Relaxed structures from a DFT study of an O vacancy near the interface of amorphous Al2O3 on amorphous InGa3Zn2O8

They can include metastable forms and reference structures, such as a clean host or a free molecule. Learned potentials proposed many of the starting structures, and made any amorphous part.

A periodic cell (Al52Ga30In10O157Zn20), relaxed in r2SCAN:
269
Lattice="11 0 0 0 11 0 0 0 25.3497" pbc="T T T"
Ga 8.335 3.867 0.189
O 7.817 9.363 0.221
O 0.266 9.888 0.255
In 2.475 3.889 0.437
Zn 7.505 0.324 0.707
Zn 3.591 0.674 0.709
O 5.563 7.154 0.7
Ga 9.554 9.095 0.895
Ga 5.504 5.204 0.977
Ga 3.434 7.319 1.009
O 8.923 5.432 1.119
O 5.732 3.183 1.201
O 3.647 5.446 1.171
O 1.498 7.714 1.203
In 10.957 6.178 1.25
O 8.981 2.792 1.556
O 0.355 0.961 1.739
O 2.954 2.28 1.691
Zn 10.914 2.839 1.667
O 3.29 10.088 1.748
Zn 1.435 9.701 1.866
O 8.957 10.556 2.095
O 6.228 0.355 2.201
O 0.758 4.436 2.297
O 9.819 7.802 2.298
Ga 6.006 2.11 2.628
Zn 8.25 6.422 2.675
O 5.984 5.488 2.811
O 3.932 7.79 2.796
Ga 10.259 0.371 3.127
O 7.213 7.99 3.076
Zn 8.708 3.727 3.179
Ga 5.605 7.251 3.405
In 7.268 10.001 3.446
Ga 2.788 1.989 3.468
Ga 3.86 9.836 3.463
O 0.362 9.826 3.562
O 0.891 6.703 3.82
O 4.609 2.543 3.878
O 7.3 2.533 3.858
Zn 4.745 4.587 3.945
Ga 10.672 8.069 3.917
Ga 1.201 4.794 4.048
O 2.909 0.332 4.18
O 10.02 1.864 4.23
O 8.735 5.291 4.214
Zn 2.739 7.103 4.281
O 5.422 9.681 4.423
O 1.71 2.92 4.599
O 3.038 5.197 4.624
O 8.657 10.705 4.868
O 2.958 8.848 5.034
Ga 8.297 1.566 5.103
Zn 1.571 10.255 5.052
O 5.21 7.114 5.244
Ga 5.372 2.433 5.596
O 10.14 8.119 5.646
O 5.852 4.218 5.666
Zn 10.788 2.833 5.828
O 0.457 4.726 5.793
O 6.602 1.125 5.943
Ga 4.612 8.764 5.977
In 7.857 4.978 6.093
O 8.755 2.917 6.395
In 2.397 3.989 6.507
Zn 4.88 5.784 6.592
Zn 10.81 6.415 6.583
In 9.125 9.616 6.659
O 3.925 2.31 6.808
O 1.015 10.505 6.818
O 4.502 10.417 6.989
O 7.123 9.198 7.239
Ga 6.3 10.836 7.228
Zn 2.295 0.883 7.263
O 1.093 2.483 7.428
O 9.179 5.861 7.382
O 1.341 7.204 7.486
O 3.502 5.152 7.757
O 6.449 5.802 7.782
O 4.367 8.005 7.794
Ga 1.027 8.944 7.815
O 9.058 0.353 7.915
In 8.192 2.242 8.347
Ga 4.572 1.958 8.543
O 10.245 9.079 8.504
O 6.253 1.172 8.587
Zn 2.914 6.801 8.638
Ga 4.002 9.749 8.719
In 6.311 7.78 8.791
O 3.323 0.706 9.019
Zn 9.037 5.175 9.136
O 2.25 9.31 9.135
Ga 0.541 2.619 9.207
Ga 5.83 4.788 9.255
O 9.855 3.276 9.377
O 7.441 3.903 9.577
Ga 9.78 10.89 9.618
O 4.657 3.35 9.711
O 5.557 9.637 9.748
O 0.349 0.883 9.895
O 7.982 7.308 9.943
Ga 9.693 7.956 9.886
O 5.104 6.293 10.026
O 1.69 3.807 10.098
O 10.385 6.291 10.15
Zn 1.93 10.925 10.278
Zn 6.563 0.17 10.43
O 8.374 0.947 10.42
O 2.504 6.985 10.741
Ga 3.288 3.349 10.953
O 9.938 9.495 10.989
In 1.022 5.544 11.073
In 8.824 2.808 11.301
Ga 4.41 6.47 11.741
Zn 7.832 6.455 11.72
O 2.865 9.992 11.658
O 2.801 1.784 11.808
O 5.681 1.151 11.897
O 3.663 4.728 12.118
Ga 2.254 8.361 12.058
Zn 4.103 0.234 12.166
O 10.736 2.728 12.171
O 8.452 4.66 12.229
O 6.078 6.953 12.444
Ga 1.2 1.629 12.749
Ga 9.889 9.106 12.795
O 8.464 7.937 12.966
O 0.594 8.162 12.973
O 0.398 5.43 13.092
O 3.557 7.534 13.068
Ga 6.429 1.79 13.423
O 1.028 0.03 13.532
O 8.288 1.799 13.491
O 6.226 3.625 13.628
Al 10.868 3.833 13.577
Ga 6.692 8.295 13.574
Zn 4.33 4.159 13.804
Al 7.88 4.306 13.848
O 6.443 10.094 13.82
O 1.264 2.894 14.093
Al 0.554 6.822 14.17
O 9.61 10.069 14.355
O 9.476 3.981 14.652
Ga 9.305 0.888 14.8
O 7.478 5.718 14.83
Al 3.624 7.48 14.878
O 4.225 5.713 15.048
O 3.132 9.325 15.033
Al 1.735 10.493 15.043
O 5.564 1.429 15.099
O 1.989 6.606 15.109
O 5.773 7.677 15.151
O 10.245 7.233 15.261
Al 6.377 10.861 15.378
O 3.332 3.412 15.469
Al 5.865 5.869 15.693
Al 1.418 2.471 15.841
Al 9.899 8.98 15.796
O 10.497 1.867 15.895
Al 2.537 5.046 15.852
Al 8.703 6.531 15.867
O 7.988 0.287 16.036
O 2.255 0.914 15.95
O 8.269 8.284 16.15
O 0.519 9.675 16.1
Al 4.802 2.703 16.192
O 0.823 4.221 16.192
Al 9.854 3.558 16.436
O 5.839 4.15 16.491
O 5.607 9.834 16.545
Al 3.919 9.407 16.641
Al 6.57 8.297 16.772
O 3.91 7.668 16.869
O 8.115 2.815 16.977
O 8.985 5.148 16.962
O 6.731 6.438 17.203
Al 7.347 4.353 17.406
Al 7.983 1.183 17.584
O 2.67 5.297 17.589
O 4.336 1.91 17.656
O 2.837 10.185 17.672
O 1.58 2.478 17.799
Al 1.074 9.606 17.833
Al 2.696 0.99 17.937
Al 2.876 6.97 18.128
O 10.337 3.433 18.25
Al 1.212 4.332 18.214
O 1.418 7.927 18.216
O 10.258 9.1 18.306
O 6.542 0.598 18.38
O 6.878 8.576 18.495
O 0.907 0.2 18.65
O 9.395 0.81 18.559
Al 10.966 1.791 18.622
O 0.15 5.721 18.587
Al 9.511 5.041 18.996
Al 7.289 6.867 18.958
Al 10.787 7.428 19
O 7.547 4.749 19.107
O 9.025 6.843 19.104
Al 5.146 1.537 19.239
Al 9.503 10.247 19.441
Al 6.401 10.063 19.466
O 3.429 0.915 19.684
O 3.52 6.805 19.743
O 4.747 9.345 19.673
O 1.933 4.238 20.006
O 5.995 2.895 20.129
O 6.004 6.438 20.095
O 0.516 1.891 20.32
O 7.995 10.092 20.285
Al 1.021 0.144 20.543
Al 6.18 4.69 20.527
Al 4.944 7.823 20.648
O 2.123 9.722 20.611
O 5.739 0.455 20.663
O 9.834 4.68 20.707
O 0.222 7.469 20.715
Al 3.799 10.445 20.706
Al 2.986 5.482 20.764
O 10.465 10.356 20.873
Al 1.394 3.056 21.228
O 4.41 4.595 21.361
Al 6.603 1.81 21.493
Al 0.111 5.796 21.571
Al 1.769 8.13 21.553
O 6.302 8.581 21.605
O 1.88 6.236 21.908
O 3.637 8.198 21.89
Al 7.66 9.557 21.942
O 8.285 2.326 21.962
O 7.225 4.868 22.031
Al 8.895 4.179 22.143
O 2.752 2.441 22.243
O 1.08 0.377 22.339
O 0.528 4.01 22.395
O 3.963 10.914 22.506
Al 4.173 3.411 22.665
Al 10.68 10.164 22.658
O 5.664 2.471 22.848
O 9.842 6.002 22.807
O 9.147 9.036 22.766
O 7.154 0.089 22.883
Al 2.554 0.834 23.075
O 0.869 8.796 23.056
Al 6.612 5.753 23.449
O 5.038 6.366 23.397
Al 8.495 1.364 23.47
Al 4.254 7.888 23.485
Al 5.424 10.788 23.543
Al 9.293 7.445 23.572
O 9.988 0.475 23.906
O 9.305 3.708 23.909
Al 0.068 3.976 24.059
O 7.616 7.093 24.051
O 5.422 9.123 24.147
O 4.058 3.489 24.426
O 2.936 7.992 24.646
O 2.155 0.559 24.732
Al 5.716 2.602 24.765
O 6.659 4.559 24.82
Al 1.112 8.361 24.792
O 5.149 0.862 24.911
O 7.539 1.925 24.865
O 0.937 5.176 24.997
O 10.313 7.689 25.005
O 0.555 2.599 25.062
Al 6.614 8.18 25.075
Al 0.434 0.751 25.225

A periodic cell (Al52Ga30In10O157Zn20, charge +2), relaxed in r2SCAN:
269
Lattice="11 0 0 0 11 0 0 0 25.3497" pbc="T T T"
Ga 8.351 3.873 0.198
O 7.847 9.37 0.242
O 0.283 9.898 0.284
In 2.501 3.905 0.425
Zn 7.527 0.317 0.69
Zn 3.581 0.707 0.691
O 5.597 7.191 0.727
Ga 5.537 5.228 0.941
Ga 9.581 9.101 0.923
Ga 3.442 7.335 0.999
O 8.941 5.441 1.143
O 5.765 3.195 1.193
O 3.68 5.462 1.178
In 10.974 6.186 1.245
O 1.517 7.72 1.211
O 8.983 2.812 1.594
O 2.971 2.314 1.701
Zn 10.931 2.873 1.687
O 3.296 10.131 1.746
O 0.375 0.991 1.752
Zn 1.451 9.703 1.895
O 8.999 10.561 2.137
O 6.276 0.369 2.194
O 9.879 7.813 2.341
O 0.758 4.476 2.356
Ga 6.054 2.118 2.606
Zn 8.307 6.467 2.695
O 6.033 5.51 2.778
O 3.951 7.838 2.775
Ga 10.32 0.38 3.144
O 7.257 8.026 3.089
Zn 8.668 3.79 3.174
Ga 5.636 7.284 3.302
Ga 2.826 2.029 3.48
Ga 3.88 9.907 3.452
In 7.309 10.033 3.457
O 0.409 9.85 3.629
O 7.313 2.523 3.906
O 4.663 2.575 3.861
Zn 4.762 4.603 3.851
O 0.961 6.742 3.912
Ga 10.727 8.095 3.968
Ga 1.267 4.846 4.09
O 2.896 0.371 4.173
O 8.789 5.322 4.239
O 10.098 1.845 4.297
Zn 2.813 7.154 4.273
O 5.444 9.815 4.421
O 1.768 2.972 4.627
O 3.129 5.235 4.669
O 8.663 10.717 4.927
O 2.979 8.911 5.037
Ga 8.386 1.593 5.134
O 5.233 7.238 5.162
Zn 1.636 10.34 5.153
Ga 5.545 2.53 5.528
O 5.967 4.329 5.586
O 10.146 8.085 5.693
Zn 10.805 2.941 5.847
O 0.582 4.766 5.87
Ga 4.634 8.855 5.939
O 6.736 1.247 6.08
In 7.9 5.071 6.114
O 8.82 2.978 6.423
Zn 4.893 5.862 6.404
In 2.516 3.912 6.515
Zn 10.858 6.415 6.637
O 4.13 2.477 6.742
In 9.251 9.673 6.684
O 0.797 10.318 6.842
O 4.598 10.454 6.989
Ga 6.368 10.868 7.238
O 7.239 9.272 7.327
O 9.225 5.857 7.443
O 1.052 2.569 7.532
O 3.704 5.125 7.747
O 6.403 5.993 7.681
O 1.336 7.114 7.733
Zn 1.617 0.722 7.831
O 4.299 8.079 7.767
O 9.143 0.427 7.94
Ga 1.01 8.85 8.001
In 8.14 2.266 8.337
Ga 4.542 1.947 8.442
O 6.23 1.171 8.633
O 10.209 9.081 8.61
Zn 3.042 6.75 8.697
In 6.257 7.855 8.749
Ga 3.965 9.808 8.678
O 3.273 0.739 8.92
Ga 5.551 4.842 8.971
O 7.222 3.974 9.237
Zn 8.842 5.2 9.17
O 2.212 9.471 9.232
Ga 0.436 2.755 9.304
O 9.717 3.298 9.505
Ga 9.821 10.915 9.644
O 4.55 3.326 9.655
O 0.457 0.889 9.754
O 5.486 9.652 9.774
O 4.934 6.323 9.947
O 7.865 7.367 9.957
Ga 9.568 8.007 9.976
O 1.591 3.974 10.097
O 10.165 6.313 10.312
Zn 6.476 0.229 10.42
O 8.356 0.93 10.41
Zn 2.241 0.136 10.543
O 2.394 7.015 10.765
Ga 3.201 3.375 10.894
In 0.891 5.652 11.116
O 9.882 9.543 11.063
In 8.845 2.662 11.434
O 2.631 1.802 11.615
Ga 4.413 6.408 11.731
Zn 7.851 6.387 11.664
O 3.075 9.957 11.817
O 5.59 0.982 11.975
O 3.65 4.691 12.1
Ga 2.274 8.37 12.086
O 10.748 2.702 12.212
O 8.353 4.556 12.158
O 6.097 6.829 12.417
Zn 4.705 10.352 12.613
Ga 1.232 1.613 12.777
O 8.482 7.883 12.95
Ga 9.902 9.1 12.87
O 3.607 7.503 13.05
O 0.597 8.14 12.984
O 0.34 5.428 13.127
O 8.241 1.679 13.43
Ga 6.364 1.802 13.386
O 0.992 10.986 13.479
O 6.197 3.613 13.631
Al 10.89 3.808 13.63
Ga 6.74 8.092 13.621
Zn 4.279 4.125 13.8
Al 7.843 4.322 13.824
O 6.244 9.926 13.773
O 1.326 2.893 14.075
Al 0.528 6.822 14.218
O 9.589 10.016 14.436
O 9.424 3.926 14.61
Ga 9.291 0.845 14.792
O 7.466 5.737 14.799
Al 3.643 7.441 14.872
O 4.217 5.669 15.045
O 3.181 9.32 14.976
Al 1.751 10.471 14.989
O 5.532 1.372 15.056
O 1.998 6.591 15.086
O 5.741 7.618 15.154
O 10.242 7.218 15.339
Al 6.342 10.81 15.341
O 3.331 3.384 15.477
Al 5.852 5.812 15.709
O 10.491 1.849 15.83
Al 1.444 2.453 15.827
Al 2.522 5.025 15.842
O 2.264 0.891 15.894
Al 8.68 6.515 15.892
O 7.934 0.265 15.988
Al 9.909 8.96 15.979
O 0.802 4.197 16.131
O 8.218 8.263 16.119
O 0.582 9.633 16.053
Al 4.8 2.659 16.18
Al 9.831 3.518 16.416
O 5.85 4.101 16.473
O 5.61 9.791 16.522
Al 3.922 9.386 16.617
O 3.885 7.649 16.848
Al 6.55 8.255 16.794
O 8.961 5.098 16.936
O 8.109 2.765 16.97
O 6.721 6.399 17.2
Al 7.344 4.295 17.418
Al 7.953 1.132 17.566
O 4.346 1.876 17.645
O 2.647 5.276 17.573
O 2.854 10.181 17.641
O 1.581 2.453 17.763
Al 1.117 9.598 17.778
Al 2.711 0.976 17.933
Al 2.859 6.949 18.119
O 10.198 9.076 18.118
O 10.34 3.404 18.225
Al 1.209 4.302 18.22
O 1.405 7.924 18.206
O 6.53 0.548 18.379
O 9.401 0.77 18.492
O 6.869 8.533 18.506
O 0.902 0.164 18.617
Al 10.961 1.76 18.6
O 0.144 5.694 18.551
Al 9.51 5.015 18.985
Al 7.285 6.823 18.966
Al 10.787 7.394 18.96
O 7.551 4.729 19.107
O 9.028 6.825 19.057
Al 5.153 1.503 19.24
Al 9.512 10.212 19.377
Al 6.396 10.009 19.502
O 4.72 9.325 19.637
O 3.422 0.899 19.676
O 3.513 6.778 19.724
O 1.928 4.215 19.996
O 6.002 2.864 20.128
O 5.996 6.406 20.099
O 0.522 1.866 20.289
O 8.022 10.097 20.256
Al 1.035 0.116 20.512
Al 6.172 4.66 20.541
Al 4.932 7.806 20.616
O 2.136 9.701 20.6
O 5.728 0.423 20.666
O 9.835 4.68 20.697
O 0.22 7.459 20.676
Al 3.808 10.428 20.702
Al 2.983 5.46 20.759
O 10.491 10.293 20.806
Al 1.383 3.031 21.221
O 4.408 4.578 21.366
Al 6.616 1.776 21.498
Al 1.771 8.116 21.538
O 6.314 8.615 21.512
Al 0.107 5.794 21.559
O 1.873 6.226 21.89
O 3.647 8.173 21.877
Al 7.677 9.565 21.918
O 8.3 2.324 21.959
O 7.234 4.859 22.029
Al 8.902 4.165 22.14
O 2.747 2.429 22.24
O 1.071 0.364 22.305
O 0.517 3.991 22.387
O 3.956 10.9 22.506
Al 10.685 10.153 22.623
Al 4.176 3.387 22.662
O 5.67 2.451 22.846
O 9.861 6.01 22.808
O 9.155 9.042 22.751
O 7.163 0.101 22.859
O 0.87 8.786 23.048
Al 2.54 0.818 23.058
Al 6.635 5.763 23.441
O 5.059 6.377 23.425
Al 8.517 1.367 23.468
Al 4.266 7.896 23.478
Al 5.428 10.8 23.533
Al 9.316 7.456 23.571
O 10.005 0.471 23.899
O 9.312 3.716 23.917
O 7.635 7.11 24.039
Al 0.077 3.981 24.058
O 5.457 9.126 24.114
O 4.078 3.489 24.425
O 2.951 8.017 24.646
O 2.147 0.572 24.719
Al 5.735 2.595 24.761
O 6.687 4.577 24.819
Al 1.123 8.381 24.794
O 5.162 0.859 24.916
O 7.561 1.926 24.867
O 0.957 5.176 25.003
O 10.324 7.702 25.018
O 0.551 2.613 25.083
Al 6.64 8.197 25.066
Al 0.435 0.763 25.233

A periodic cell (Al52Ga30In10O157Zn20, charge +2), relaxed in HSE06:
269
Lattice="11 0 0 0 11 0 0 0 25.3497" pbc="T T T"
Ga 8.367 3.93 0.197
O 7.859 9.366 0.223
O 0.279 9.907 0.279
In 2.527 3.912 0.398
Zn 7.518 0.301 0.676
Zn 3.571 0.715 0.681
O 5.597 7.206 0.665
Ga 5.544 5.248 0.92
Ga 9.587 9.099 0.919
Ga 3.46 7.346 0.963
O 3.691 5.475 1.12
O 8.956 5.492 1.118
O 5.785 3.2 1.182
In 10.987 6.199 1.224
O 1.529 7.724 1.173
O 8.994 2.869 1.579
O 0.36 1.007 1.733
O 2.964 2.335 1.69
Zn 10.945 2.895 1.659
O 3.289 10.152 1.755
Zn 1.453 9.7 1.883
O 9.004 10.555 2.135
O 6.297 0.38 2.195
O 9.904 7.82 2.334
O 0.736 4.506 2.361
Ga 6.077 2.127 2.599
O 6.024 5.538 2.747
Zn 8.325 6.476 2.706
O 3.965 7.843 2.731
Ga 10.321 0.392 3.126
O 7.262 8.041 3.061
Zn 8.675 3.778 3.196
Ga 5.642 7.309 3.286
Ga 2.846 2.05 3.472
Ga 3.885 9.933 3.45
In 7.319 10.038 3.452
O 0.412 9.866 3.616
O 4.684 2.585 3.846
O 7.328 2.511 3.905
Zn 4.793 4.614 3.854
O 0.98 6.767 3.915
Ga 10.742 8.11 3.965
Ga 1.281 4.867 4.081
O 2.909 0.397 4.169
Zn 2.841 7.165 4.24
O 10.089 1.835 4.299
O 8.757 5.319 4.251
O 5.455 9.8 4.389
O 1.784 2.991 4.609
O 3.141 5.243 4.648
O 8.646 10.711 4.937
O 2.997 8.93 5
O 5.212 7.242 5.13
Zn 1.645 10.346 5.135
Ga 8.382 1.583 5.151
Ga 5.541 2.528 5.525
O 5.976 4.324 5.583
O 10.143 8.1 5.681
Zn 10.794 2.958 5.845
O 0.592 4.77 5.851
Ga 4.645 8.861 5.918
O 6.722 1.242 6.071
In 7.896 5.051 6.132
O 8.82 2.954 6.443
Zn 4.897 5.873 6.391
In 2.516 3.916 6.494
Zn 10.856 6.417 6.632
O 4.128 2.488 6.732
In 9.23 9.661 6.684
O 0.814 10.328 6.831
O 4.62 10.448 6.966
Ga 6.382 10.872 7.249
O 7.234 9.266 7.314
O 9.234 5.821 7.435
O 1.052 2.588 7.533
O 3.693 5.128 7.72
O 6.392 6.016 7.663
O 1.331 7.133 7.716
O 4.307 8.08 7.743
Zn 1.609 0.737 7.824
O 9.094 0.405 7.956
Ga 1.005 8.864 7.987
Ga 4.54 1.95 8.43
In 8.147 2.268 8.38
O 6.228 1.18 8.63
O 10.207 9.077 8.599
Ga 3.979 9.804 8.646
Zn 3.031 6.754 8.677
In 6.255 7.857 8.74
O 3.282 0.724 8.879
Ga 5.534 4.851 8.947
O 7.206 3.988 9.152
Zn 8.843 5.198 9.176
O 2.23 9.455 9.205
Ga 0.433 2.757 9.3
O 4.523 3.334 9.63
O 9.719 3.294 9.558
Ga 9.799 10.92 9.649
O 0.436 0.886 9.735
O 5.507 9.665 9.731
O 4.919 6.321 9.935
O 7.867 7.339 9.932
Ga 9.566 7.993 9.956
O 1.564 3.964 10.134
O 10.178 6.316 10.319
Zn 6.473 0.257 10.428
O 8.367 0.969 10.43
Zn 2.258 0.098 10.504
O 2.381 6.973 10.799
Ga 3.188 3.359 10.889
O 9.848 9.529 11.047
In 0.864 5.623 11.168
O 2.604 1.763 11.542
In 8.929 2.654 11.52
Ga 4.37 6.397 11.717
Zn 7.798 6.387 11.66
O 3.078 9.912 11.79
O 5.578 0.974 11.996
O 8.271 4.537 12.132
O 3.671 4.659 12.096
Ga 2.258 8.348 12.101
O 10.751 2.663 12.41
O 6.05 6.852 12.404
Zn 4.675 10.361 12.627
Ga 1.254 1.554 12.764
Ga 9.873 9.064 12.845
O 8.437 7.883 12.948
O 0.563 8.099 12.961
O 3.581 7.483 13.07
O 0.383 5.371 13.17
O 8.212 1.648 13.428
Ga 6.351 1.798 13.403
O 1.065 10.935 13.499
Ga 6.698 8.09 13.619
O 6.188 3.601 13.678
Zn 4.275 4.12 13.811
Al 7.837 4.328 13.817
O 6.211 9.918 13.796
Al 0.041 3.777 13.889
O 1.542 2.808 14.021
Al 0.527 6.794 14.212
O 9.595 10.018 14.398
O 9.392 3.929 14.608
Ga 9.273 0.846 14.772
O 7.451 5.737 14.804
Al 3.635 7.44 14.887
O 3.19 9.305 15.018
Al 1.765 10.453 15.031
O 5.526 1.367 15.078
O 4.202 5.663 15.06
O 1.989 6.617 15.106
O 5.739 7.61 15.174
O 10.225 7.211 15.305
Al 6.327 10.802 15.36
O 3.341 3.393 15.551
O 10.495 1.868 15.75
Al 5.844 5.812 15.721
Al 1.557 2.465 15.792
O 0.745 4.192 15.805
Al 2.5 5.037 15.819
O 2.278 0.87 15.95
Al 8.67 6.508 15.89
Al 9.907 8.952 15.896
O 7.929 0.262 15.985
O 8.237 8.264 16.137
O 0.558 9.628 16.07
Al 4.818 2.659 16.211
Al 9.802 3.503 16.389
O 5.853 4.107 16.501
O 5.612 9.772 16.544
Al 3.929 9.351 16.663
Al 6.569 8.253 16.81
O 8.968 5.1 16.942
O 3.882 7.612 16.868
O 8.114 2.763 16.99
O 6.739 6.398 17.203
Al 7.354 4.302 17.422
Al 7.95 1.121 17.57
O 2.551 5.255 17.554
O 4.353 1.858 17.66
O 1.593 2.516 17.719
O 2.838 10.153 17.654
Al 1.096 9.589 17.798
Al 2.708 0.961 17.918
Al 2.829 6.922 18.114
O 10.381 3.427 18.182
O 1.398 7.912 18.215
O 10.234 9.085 18.198
O 6.543 0.536 18.402
Al 1.227 4.29 18.36
O 9.427 0.788 18.463
O 6.875 8.515 18.527
O 0.927 0.2 18.592
Al 10.977 1.774 18.563
O 0.158 5.689 18.601
Al 9.512 5.025 18.983
Al 7.293 6.811 18.975
Al 10.784 7.407 18.985
O 7.558 4.731 19.111
O 9.035 6.819 19.061
Al 5.161 1.477 19.245
Al 9.536 10.25 19.382
O 4.691 9.326 19.595
Al 6.4 9.963 19.57
O 3.409 0.894 19.677
O 3.521 6.743 19.703
O 1.964 4.212 20.049
O 6.009 2.852 20.135
O 6.004 6.398 20.11
O 0.548 1.9 20.251
O 8.052 10.159 20.253
Al 1.06 0.148 20.492
Al 6.182 4.648 20.547
Al 4.928 7.808 20.567
O 2.125 9.707 20.596
O 5.714 0.414 20.677
O 9.843 4.673 20.694
O 0.218 7.462 20.697
Al 3.802 10.418 20.689
Al 3.01 5.472 20.799
O 10.512 10.343 20.805
Al 1.396 3.016 21.253
O 4.427 4.57 21.38
O 6.337 8.702 21.369
Al 6.633 1.761 21.494
Al 1.765 8.132 21.536
Al 0.115 5.793 21.559
O 3.66 8.181 21.841
O 1.879 6.244 21.897
Al 7.704 9.6 21.899
O 8.31 2.333 21.954
O 7.244 4.856 22.028
Al 8.91 4.167 22.136
O 1.081 0.412 22.282
O 2.764 2.433 22.258
O 0.524 3.997 22.388
O 3.951 10.894 22.496
Al 10.701 10.188 22.609
Al 4.205 3.37 22.662
O 9.171 9.057 22.727
O 7.177 0.12 22.839
O 5.686 2.424 22.847
O 9.868 6.009 22.803
O 0.882 8.823 23.04
Al 2.55 0.817 23.055
Al 6.646 5.775 23.425
O 5.084 6.412 23.366
Al 4.276 7.919 23.449
Al 8.531 1.396 23.467
Al 9.336 7.471 23.547
Al 5.437 10.829 23.5
O 10.016 0.486 23.881
O 9.317 3.714 23.913
O 7.647 7.132 23.989
O 5.494 9.14 24.042
Al 0.081 3.979 24.055
O 4.107 3.487 24.417
O 2.968 8.047 24.619
O 2.142 0.564 24.707
Al 5.753 2.58 24.765
O 6.702 4.609 24.815
Al 1.131 8.406 24.782
O 5.162 0.851 24.907
O 7.566 1.917 24.863
O 0.966 5.159 25.005
O 10.338 7.717 24.995
Al 6.652 8.207 25.022
O 0.564 2.611 25.064
Al 0.436 0.769 25.225
